Relaxed structures: Fm-3m RbH(110) on Cmcm Al2TiO5(010)

4 cells of RbH(110) on 3 of Al2TiO5(010), with [1-11] along [10-1]; the film is strained by +4.3% and −0.9% in the plane and −0.9% along its normal. The learned potential PET-MAD placed the film on the substrate, for up to three pairs of terminations. DFT then relaxed up to 6 Å on each side of the interface, with the rest of the substrate held and the rest of the film rigid, and the same atoms of each slab alone.

The interface (48 Al, 36 H, 120 O, 36 Rb and 24 Ti atoms), relaxed in r2SCAN+rVV10:
264
Lattice="3.5901 9.6411 0 -10.7704 0 0 0 0 50.4" pbc="T T F"
O -7.181 0.972 7.054
O -3.591 0.972 7.054
O -0.001 0.972 7.054
O -7.184 3.851 7.051
O -3.594 3.851 7.051
O -0.004 3.851 7.051
Ti -7.182 2.413 8.075
Ti -3.592 2.413 8.075
Ti -0.002 2.413 8.075
Al -7.181 5.256 8.128
Al -3.591 5.256 8.128
Al -0.001 5.256 8.128
Al -7.181 9.207 8.131
Al -3.59 9.207 8.131
Al 0 9.207 8.131
O -5.386 5.519 8.321
O -1.796 5.519 8.321
O 1.794 5.519 8.321
O -5.386 8.951 8.325
O -1.796 8.951 8.325
O 1.795 8.951 8.325
O -7.181 7.234 8.776
O -3.591 7.234 8.776
O -0.001 7.234 8.776
O -8.976 2.412 9.012
O -5.386 2.412 9.012
O -1.796 2.412 9.012
O -7.182 0.617 9.637
O -3.592 0.617 9.637
O -0.001 0.617 9.637
O -7.182 4.205 9.634
O -3.592 4.205 9.634
O -0.001 4.205 9.634
Ti -5.386 7.231 9.595
Ti -1.796 7.231 9.595
Ti 1.795 7.231 9.595
Al -8.977 0.648 10.007
Al -5.387 0.648 10.007
Al -1.797 0.648 10.007
Al -8.977 4.171 10.007
Al -5.387 4.171 10.007
Al -1.797 4.171 10.007
O -5.386 5.931 10.868
O -1.796 5.931 10.868
O 1.794 5.931 10.868
O -5.387 8.529 10.87
O -1.797 8.529 10.87
O 1.793 8.529 10.87
O -8.976 1.138 11.742
O -5.386 1.138 11.742
O -1.796 1.138 11.742
O -8.976 3.681 11.741
O -5.386 3.681 11.741
O -1.796 3.681 11.741
Al -5.385 5.361 12.616
Al -1.795 5.361 12.616
Al 1.795 5.361 12.616
Al -5.385 9.101 12.616
Al -1.795 9.101 12.616
Al 1.795 9.101 12.616
Ti -8.975 2.41 13.032
Ti -5.385 2.41 13.032
Ti -1.795 2.41 13.032
O -7.18 5.46 13.053
O -3.59 5.46 13.053
O 0 5.46 13.053
O -7.18 9.002 13.053
O -3.59 9.002 13.053
O 0 9.002 13.053
O -5.385 7.231 13.494
O -1.795 7.231 13.494
O 1.795 7.231 13.494
O -7.18 2.41 13.782
O -3.59 2.41 13.782
O 0 2.41 13.782
O -8.975 0.639 14.223
O -5.385 0.639 14.223
O -1.795 0.639 14.223
O -8.975 4.182 14.223
O -5.385 4.182 14.223
O -1.795 4.182 14.223
Ti -7.18 7.231 14.244
Ti -3.59 7.231 14.244
Ti 0 7.231 14.244
Al -7.18 0.54 14.66
Al -3.59 0.54 14.66
Al 0 0.54 14.66
Al -7.18 4.28 14.66
Al -3.59 4.28 14.66
Al 0 4.28 14.66
O -7.18 5.948 15.555
O -3.59 5.948 15.555
O 0 5.948 15.555
O -7.18 8.514 15.555
O -3.59 8.514 15.555
O 0 8.514 15.555
O -7.18 1.127 16.385
O -3.59 1.127 16.385
O 0 1.127 16.385
O -7.18 3.693 16.385
O -3.59 3.693 16.385
O 0 3.693 16.385
Al -7.18 5.361 17.28
Al -3.59 5.361 17.28
Al 0 5.361 17.28
Al -7.18 9.101 17.28
Al -3.59 9.101 17.28
Al 0 9.101 17.28
Ti -7.18 2.41 17.695
Ti -3.59 2.41 17.695
Ti 0 2.41 17.695
O -5.385 5.46 17.716
O -1.795 5.46 17.716
O 1.795 5.46 17.716
O -5.385 9.002 17.716
O -1.795 9.002 17.716
O 1.795 9.002 17.716
O -7.18 7.231 18.158
O -3.59 7.231 18.158
O 0 7.231 18.158
O -8.975 2.41 18.445
O -5.385 2.41 18.445
O -1.795 2.41 18.445
O -7.18 0.639 18.887
O -3.59 0.639 18.887
O 0 0.639 18.887
O -7.18 4.182 18.887
O -3.59 4.182 18.887
O 0 4.182 18.887
Ti -5.385 7.231 18.908
Ti -1.795 7.231 18.908
Ti 1.795 7.231 18.908
Al -8.975 0.54 19.324
Al -5.385 0.54 19.324
Al -1.795 0.54 19.324
Al -8.975 4.28 19.324
Al -5.385 4.28 19.324
Al -1.795 4.28 19.324
O -5.368 5.961 20.214
O -1.817 5.954 20.21
O 1.8 5.959 20.197
O -5.369 8.507 20.214
O -1.812 8.501 20.217
O 1.795 8.502 20.204
O -8.967 1.116 21.062
O -5.426 1.109 21.055
O -1.76 1.103 21.071
O -9.012 3.719 21.07
O -5.34 3.709 21.053
O -1.807 3.703 21.06
Al -1.843 5.43 21.947
Al 1.793 5.452 21.911
Al 1.805 9.019 21.924
Al -5.336 5.416 21.954
Al -5.348 9.04 21.951
Al -1.847 9.047 21.96
Ti -8.966 2.402 22.342
Ti -5.38 2.409 22.326
Ti -1.81 2.416 22.342
O -7.178 5.451 22.29
O -0.009 5.468 22.289
O -7.166 9.012 22.319
O -0.001 9.012 22.309
O -3.586 5.473 22.407
O -3.605 8.995 22.416
O -5.411 7.218 22.946
O -1.783 7.247 22.935
O 1.808 7.235 22.911
O -3.582 2.271 23.023
O -7.185 2.556 23.009
O -0.005 2.414 23.166
O -8.967 0.7 23.607
O -5.412 0.673 23.595
O -1.779 0.659 23.642
O -8.998 4.149 23.631
O -1.801 4.149 23.582
O -5.36 4.157 23.593
Al -7.169 4.339 23.73
Al 0.018 0.448 23.797
Al -3.606 0.476 23.776
Al -0.024 4.393 23.763
Ti -7.169 7.211 23.814
Ti -3.602 7.243 23.785
Ti 0.001 7.251 23.763
Al -3.576 4.313 24.146
Al -7.181 0.52 24.17
O -0.005 5.83 24.849
O -7.196 5.752 24.866
O -7.139 8.651 24.893
O -0.012 8.675 24.879
O -3.567 5.914 24.973
O -3.61 8.564 24.997
H -7.213 1.555 25.491
H -3.594 3.304 25.477
Rb -9.041 4.044 26.766
Rb -1.696 7.305 26.881
Rb -5.462 5.263 27.022
Rb 1.831 9.124 27.009
Rb -5.25 9.046 27.536
H -0.128 5.433 27.884
H -7.18 7.193 27.882
H -0.04 1.685 28.013
Rb -2.011 3.904 28.795
H -3.677 6.49 28.768
H -7.283 3.907 28.936
Rb -5.644 1.595 28.981
H -0.242 8.989 28.961
Rb 1.611 6.46 29.563
H -7.406 0.426 30.805
H -3.873 2.891 30.785
Rb -5.676 5.619 30.839
Rb -9.258 2.745 30.875
Rb -2.077 7.596 30.952
Rb -2.048 0.497 31.061
H -0.328 5.099 31.146
H -7.572 7.845 31.339
Rb -5.7 1.69 33.073
H -0.315 1.69 33.073
H -7.495 4.1 33.073
Rb -2.11 4.1 33.073
H -3.905 6.51 33.073
Rb 1.481 6.51 33.073
Rb -5.7 8.92 33.073
H -0.315 8.92 33.073
H -7.495 0.484 35.161
Rb -2.11 0.484 35.161
Rb -9.29 2.895 35.161
H -3.905 2.895 35.161
Rb -5.7 5.305 35.161
H -0.315 5.305 35.161
H -7.495 7.715 35.161
Rb -2.11 7.715 35.161
Rb -5.7 1.69 37.248
H -0.315 1.69 37.248
H -7.495 4.1 37.248
Rb -2.11 4.1 37.248
H -3.905 6.51 37.248
Rb 1.481 6.51 37.248
Rb -5.7 8.92 37.248
H -0.315 8.92 37.248
H -7.493 0.486 39.247
H -3.903 2.896 39.247
H -0.313 5.306 39.247
H -7.493 7.716 39.247
Rb -2.111 0.483 39.318
Rb -9.291 2.893 39.318
Rb -5.701 5.304 39.318
Rb -2.111 7.714 39.318
Rb -5.688 1.69 41.385
Rb -2.098 4.1 41.385
Rb 1.492 6.51 41.385
Rb -5.688 8.921 41.385
H -0.314 1.685 41.49
H -7.495 4.095 41.49
H -3.904 6.505 41.49
H -0.314 8.916 41.49
H -7.484 0.491 43.255
H -3.893 2.901 43.255
H -0.303 5.311 43.255
H -7.484 7.721 43.255
Rb -2.111 0.473 43.413
Rb -9.291 2.884 43.413
Rb -5.701 5.294 43.413
Rb -2.111 7.704 43.413

The strained slab of Fm-3m RbH(110) alone (36 H and 36 Rb atoms), relaxed in r2SCAN+rVV10:
72
Lattice="3.5901 9.6411 0 -10.7704 0 0 0 0 30.24" pbc="T T F"
Rb -2.089 0.552 6.867
Rb -9.269 2.962 6.867
Rb -5.679 5.372 6.867
Rb -2.089 7.783 6.867
H -7.467 0.565 7.023
H -3.877 2.976 7.023
H -0.287 5.386 7.023
H -7.467 7.796 7.023
H -0.293 1.76 8.789
H -7.473 4.171 8.789
H -3.883 6.581 8.789
H -0.293 8.991 8.789
Rb -5.671 1.763 8.895
Rb -2.081 4.173 8.895
Rb 1.51 6.584 8.895
Rb -5.671 8.994 8.895
H -7.471 0.558 11.031
Rb -2.083 0.559 10.964
Rb -9.263 2.969 10.964
H -3.881 2.968 11.031
Rb -5.673 5.379 10.964
H -0.291 5.379 11.031
H -7.471 7.789 11.031
Rb -2.083 7.789 10.964
Rb -5.674 1.763 13.033
H -0.288 1.763 13.033
H -7.469 4.174 13.033
Rb -2.084 4.174 13.033
H -3.879 6.584 13.033
Rb 1.507 6.584 13.033
Rb -5.674 8.994 13.033
H -0.289 8.994 13.033
H -7.469 0.558 15.121
Rb -2.083 0.558 15.121
Rb -9.264 2.968 15.121
H -3.879 2.968 15.121
Rb -5.674 5.379 15.121
H -0.289 5.379 15.121
H -7.469 7.789 15.121
Rb -2.083 7.789 15.121
Rb -5.674 1.763 17.209
H -0.288 1.763 17.209
H -7.469 4.174 17.209
Rb -2.084 4.174 17.209
H -3.879 6.584 17.209
Rb 1.507 6.584 17.209
Rb -5.674 8.994 17.209
H -0.289 8.994 17.209
H -7.467 0.559 19.208
H -3.877 2.97 19.208
H -0.287 5.38 19.208
H -7.467 7.79 19.208
Rb -2.085 0.557 19.278
Rb -9.265 2.967 19.278
Rb -5.675 5.378 19.278
Rb -2.085 7.788 19.278
Rb -5.662 1.764 21.345
Rb -2.072 4.174 21.345
Rb 1.518 6.584 21.345
Rb -5.662 8.995 21.345
H -0.288 1.759 21.45
H -7.468 4.169 21.45
H -3.878 6.579 21.45
H -0.288 8.989 21.45
H -7.457 0.565 23.216
H -3.867 2.975 23.216
H -0.277 5.385 23.216
H -7.457 7.795 23.216
Rb -2.085 0.547 23.373
Rb -9.265 2.958 23.373
Rb -5.675 5.368 23.373
Rb -2.085 7.778 23.373
